Relaxed structures from a DFT study of CH3N(C)CHCH2N(CH2)CH2 adsorbed on Al/Co-terminated CoAl(110)

They can include metastable forms and reference structures, such as a clean host or a free molecule. Learned potentials proposed many of the starting structures, and made any amorphous part.

A slab (Al32C6Co32H10N2), relaxed in rev-vdW-DF2 with the first 32 atoms held:
82
Lattice="9.8332 0 0 -3.2777 9.2708 0 0 0 22.5" pbc="T T F"
Al 0 0 6
Co 2.458 0 6
Al 4.917 0 6
Co 7.375 0 6
Co -0.819 2.318 6
Al 1.639 2.318 6
Co 4.097 2.318 6
Al 6.555 2.318 6
Al -1.639 4.635 6
Co 0.819 4.635 6
Al 3.278 4.635 6
Co 5.736 4.635 6
Co -2.458 6.953 6
Al 0 6.953 6
Co 2.458 6.953 6
Al 4.917 6.953 6
Co 0.819 1.159 8.007
Al 3.278 1.159 8.007
Co 5.736 1.159 8.007
Al 8.194 1.159 8.007
Al 0 3.477 8.007
Co 2.458 3.477 8.007
Al 4.917 3.477 8.007
Co 7.375 3.477 8.007
Co -0.819 5.794 8.007
Al 1.639 5.794 8.007
Co 4.097 5.794 8.007
Al 6.555 5.794 8.007
Al -1.639 8.112 8.007
Co 0.819 8.112 8.007
Al 3.278 8.112 8.007
Co 5.736 8.112 8.007
Al 0.008 0.01 10.002
Co 2.44 0.011 10.016
Co -0.809 2.315 10.019
Al 1.642 2.311 10.028
Co 4.088 2.315 9.984
Al 6.537 2.318 10.015
Co 0.814 4.63 10.002
Al 3.286 4.642 10
Co 5.746 4.625 10.004
Al 4.913 6.942 10.018
Co -2.455 6.963 10.013
Al 0.005 6.951 10.032
Co 2.465 6.958 9.99
Al 1.638 9.269 9.996
Co 4.111 9.256 9.996
Al 8.187 4.645 10.067
Co 5.691 1.121 11.922
Co 2.489 3.509 11.906
Co 0.851 8.154 11.935
Al 8.098 1.205 12.014
Al 0.019 3.48 12.04
Co 7.302 3.471 12.02
Co 4.084 5.788 11.951
Co 5.785 8.197 12.012
Al 3.283 1.166 12.104
Al 4.898 3.463 12.128
Co -0.839 5.817 12.062
Al 1.638 5.824 12.071
Al 6.535 5.823 12.087
Al -1.569 8.079 12.094
Al 3.291 8.114 12.146
Co 0.809 1.144 12.186
C 6.383 9.222 13.333
C 8.037 3.117 13.869
N -0.409 3.663 13.939
C -0.425 5.161 13.951
C 0.95 1.574 14.244
H 8.061 2.106 14.312
H 0.525 5.495 14.401
N 0.043 0.458 14.542
H 7.363 3.706 14.518
H 1.954 1.319 14.629
H -1.237 5.525 14.607
C 0.534 2.937 14.814
H 1.446 3.551 14.875
H 5.661 8.262 15.671
H 0.109 2.84 15.835
C 6.37 9.086 15.824
H -2.517 8.685 16.228
H 9.229 0.532 16.546

A slab (Al32C6Co32H10N2), relaxed in rev-vdW-DF2 with the first 32 atoms held:
82
Lattice="9.8332 0 0 -3.2777 9.2708 0 0 0 22.5" pbc="T T F"
Al 0 0 6
Co 2.458 0 6
Al 4.917 0 6
Co 7.375 0 6
Co -0.819 2.318 6
Al 1.639 2.318 6
Co 4.097 2.318 6
Al 6.555 2.318 6
Al -1.639 4.635 6
Co 0.819 4.635 6
Al 3.278 4.635 6
Co 5.736 4.635 6
Co -2.458 6.953 6
Al 0 6.953 6
Co 2.458 6.953 6
Al 4.917 6.953 6
Co 0.819 1.159 8.007
Al 3.278 1.159 8.007
Co 5.736 1.159 8.007
Al 8.194 1.159 8.007
Al 0 3.477 8.007
Co 2.458 3.477 8.007
Al 4.917 3.477 8.007
Co 7.375 3.477 8.007
Co -0.819 5.794 8.007
Al 1.639 5.794 8.007
Co 4.097 5.794 8.007
Al 6.555 5.794 8.007
Al -1.639 8.112 8.007
Co 0.819 8.112 8.007
Al 3.278 8.112 8.007
Co 5.736 8.112 8.007
Al 0.02 0.009 9.997
Co 7.364 0.016 10.008
Al 1.637 2.31 10.004
Co 4.116 2.311 10.024
Al 6.545 2.312 10.013
Co 8.996 2.335 9.997
Al -1.642 4.643 9.997
Co 0.81 4.628 9.991
Al 3.269 4.639 10.031
Co 5.727 4.634 10.008
Al -0.006 6.943 10.008
Al 4.915 6.945 10.026
Co 2.463 6.966 10.016
Co 7.374 6.951 9.987
Co -0.791 9.254 10.005
Al 4.915 0.003 10.072
Co 0.842 1.167 11.937
Co 2.412 3.441 11.939
Co -0.859 5.769 11.922
Co 5.776 8.136 11.897
Co 7.327 3.444 11.997
Al 1.629 5.76 12.036
Co 4.106 5.825 12.05
Co 0.742 8.023 12.003
Al 3.305 8.157 12.046
Al 8.286 1.142 12.065
Al 3.265 1.155 12.1
Al -0.022 3.454 12.145
Al 4.834 3.547 12.091
Al 6.544 5.79 12.089
Al -1.668 8.119 12.12
Co 5.763 1.235 12.225
C 6.693 2.505 13.352
C 1.447 7.343 13.802
N 2.883 7.699 13.92
C 3.768 6.497 13.959
C 5.71 0.83 14.288
H 0.821 8.099 14.301
H 1.257 6.402 14.357
H 4.734 6.82 14.374
N 6.47 2.045 14.573
H 3.338 5.723 14.619
H 4.685 0.932 14.686
C 3.141 8.842 14.812
H 4.232 9.017 14.8
H 7.407 3.538 15.661
H 2.833 8.592 15.849
C 6.814 2.634 15.851
H 5.9 2.903 16.408
H 7.406 1.93 16.458

A slab (Al32C6Co32H10N2), relaxed in rev-vdW-DF2 with the first 32 atoms held:
82
Lattice="9.8332 0 0 -3.2777 9.2708 0 0 0 22.5" pbc="T T F"
Al 0 0 6
Co 2.458 0 6
Al 4.917 0 6
Co 7.375 0 6
Co -0.819 2.318 6
Al 1.639 2.318 6
Co 4.097 2.318 6
Al 6.555 2.318 6
Al -1.639 4.635 6
Co 0.819 4.635 6
Al 3.278 4.635 6
Co 5.736 4.635 6
Co -2.458 6.953 6
Al 0 6.953 6
Co 2.458 6.953 6
Al 4.917 6.953 6
Co 0.819 1.159 8.007
Al 3.278 1.159 8.007
Co 5.736 1.159 8.007
Al 8.194 1.159 8.007
Al 0 3.477 8.007
Co 2.458 3.477 8.007
Al 4.917 3.477 8.007
Co 7.375 3.477 8.007
Co -0.819 5.794 8.007
Al 1.639 5.794 8.007
Co 4.097 5.794 8.007
Al 6.555 5.794 8.007
Al -1.639 8.112 8.007
Co 0.819 8.112 8.007
Al 3.278 8.112 8.007
Co 5.736 8.112 8.007
Al 0.02 0.009 9.997
Co 7.364 0.016 10.008
Al 1.637 2.31 10.004
Co 4.116 2.311 10.023
Al 6.545 2.312 10.012
Co 8.996 2.335 9.997
Al -1.642 4.643 9.997
Co 0.81 4.628 9.991
Al 3.269 4.64 10.031
Co 5.727 4.634 10.008
Al -0.006 6.943 10.008
Al 4.915 6.946 10.026
Co 2.463 6.966 10.016
Co 7.374 6.951 9.987
Co -0.791 9.254 10.005
Al 4.914 0.003 10.072
Co 0.842 1.168 11.937
Co 2.412 3.441 11.939
Co -0.859 5.77 11.922
Co 5.776 8.136 11.896
Co 7.327 3.444 11.996
Al 1.63 5.76 12.036
Co 4.106 5.825 12.05
Co 0.742 8.023 12.003
Al 3.305 8.158 12.046
Al 8.286 1.142 12.065
Al 3.265 1.155 12.1
Al -0.022 3.454 12.146
Al 4.834 3.547 12.091
Al 6.545 5.789 12.089
Al -1.668 8.119 12.12
Co 5.763 1.235 12.224
C 6.691 2.507 13.352
C 1.448 7.345 13.803
N 2.884 7.702 13.92
C 3.77 6.5 13.959
C 5.708 0.832 14.288
H 0.822 8.1 14.301
H 1.259 6.404 14.357
H 4.736 6.825 14.373
N 6.466 2.048 14.572
H 3.342 5.726 14.62
H 4.683 0.932 14.684
C 3.142 8.846 14.812
H 4.232 9.022 14.798
H 7.397 3.546 15.658
H 2.835 8.595 15.848
C 6.816 2.635 15.85
H 7.422 1.935 16.448
H 5.906 2.891 16.418

A slab (Al32C6Co32H10N2), relaxed in rev-vdW-DF2 with the first 32 atoms held:
82
Lattice="9.8332 0 0 -3.2777 9.2708 0 0 0 22.5" pbc="T T F"
Al 0 0 6
Co 2.458 0 6
Al 4.917 0 6
Co 7.375 0 6
Co -0.819 2.318 6
Al 1.639 2.318 6
Co 4.097 2.318 6
Al 6.555 2.318 6
Al -1.639 4.635 6
Co 0.819 4.635 6
Al 3.278 4.635 6
Co 5.736 4.635 6
Co -2.458 6.953 6
Al 0 6.953 6
Co 2.458 6.953 6
Al 4.917 6.953 6
Co 0.819 1.159 8.007
Al 3.278 1.159 8.007
Co 5.736 1.159 8.007
Al 8.194 1.159 8.007
Al 0 3.477 8.007
Co 2.458 3.477 8.007
Al 4.917 3.477 8.007
Co 7.375 3.477 8.007
Co -0.819 5.794 8.007
Al 1.639 5.794 8.007
Co 4.097 5.794 8.007
Al 6.555 5.794 8.007
Al -1.639 8.112 8.007
Co 0.819 8.112 8.007
Al 3.278 8.112 8.007
Co 5.736 8.112 8.007
Co 2.447 0.008 10.003
Co -0.816 2.314 10.015
Al 1.654 2.324 10
Co 4.093 2.317 9.987
Al 6.538 2.318 10.014
Co 0.813 4.631 10.012
Al 3.287 4.644 10.003
Co 5.746 4.632 10.004
Al 0.004 6.948 10.042
Co -2.446 6.951 10.018
Co 2.465 6.957 9.995
Al 4.92 6.954 10.035
Al 1.632 9.266 9.993
Co 4.105 9.267 10.006
Al 6.552 9.257 9.988
Al 8.192 4.637 10.069
Co 5.677 1.114 11.916
Co 2.479 3.498 11.913
Co 0.854 8.153 11.94
Co 0.788 1.081 11.951
Co 7.284 3.481 12.013
Co 4.085 5.796 11.957
Al 3.243 1.169 12.136
Al 8.087 1.213 12.053
Al 0.038 3.426 12.088
Al 4.888 3.464 12.116
Co -0.836 5.783 12.078
Al 1.635 5.811 12.082
Al 6.525 5.842 12.101
Al -1.561 8.074 12.117
Al 3.3 8.109 12.143
Co 5.822 8.232 12.062
C 9.631 0.322 13.3
C 7.906 3.171 13.887
C -0.381 5.079 13.948
N -0.498 3.578 13.976
H 7.808 2.18 14.361
H 0.612 5.326 14.362
H 7.275 3.842 14.501
H 1.37 2.859 14.571
H -1.132 5.515 14.636
N 9.584 0.421 14.68
C 0.347 2.88 15.02
H 4.991 8.077 15.013
H 6.718 7.687 15.167
C -0.08 1.527 15.441
C 5.954 8.443 15.393
H 0.375 3.505 15.928
H -0.237 1.363 16.505
H 5.908 8.629 16.472
